Relaxed crystal structures

Na2NiFeO4 (P-1), relaxed in r2SCAN+U:
{"group": "P-1", "cell": {"a": 3.034, "b": 5.111, "c": 5.606, "alpha": 99.74, "beta": 107.24, "gamma": 88.13}, "sites": [["Ni", "1a", 0, 0, 0], ["Fe", "1e", 0.5, 0.5, 0], ["Na", "2i", 0.236, 0.7548, 0.5021], ["O", "2i", 0.4385, 0.1331, 0.7983], ["O", "2i", 0.8942, 0.6444, 0.8013]]}

Na5Fe3O8 (C2/m), relaxed in r2SCAN+U:
{"group": "C2/m", "cell": {"a": 10.512, "b": 6.157, "c": 6.413, "beta": 124.55}, "sites": [["Na", "2a", 0, 0, 0], ["Na", "2b", 0, 0.5, 0], ["Na", "2c", 0, 0, 0.5], ["Na", "4e", 0.25, 0.25, 0], ["Fe", "2d", 0, 0.5, 0.5], ["Fe", "4f", 0.25, 0.25, 0.5], ["O", "4i", 0.2484, 0, 0.688], ["O", "4i", 0.2666, 0, 0.2769], ["O", "8j", 0.0354, 0.2663, 0.3048]]}

Na2FeO3 (Cmc21), relaxed in r2SCAN+U:
{"group": "Cmc2_1", "cell": {"a": 9.123, "b": 6.169, "c": 5.178}, "sites": [["Fe", "4a", 0, 0.076, 0.25], ["Na", "8b", 0.1593, 0.6179, 0.2302], ["O", "4a", 0, 0.3517, 0.3738], ["O", "8b", 0.1352, 0.0584, -0.0221]]}
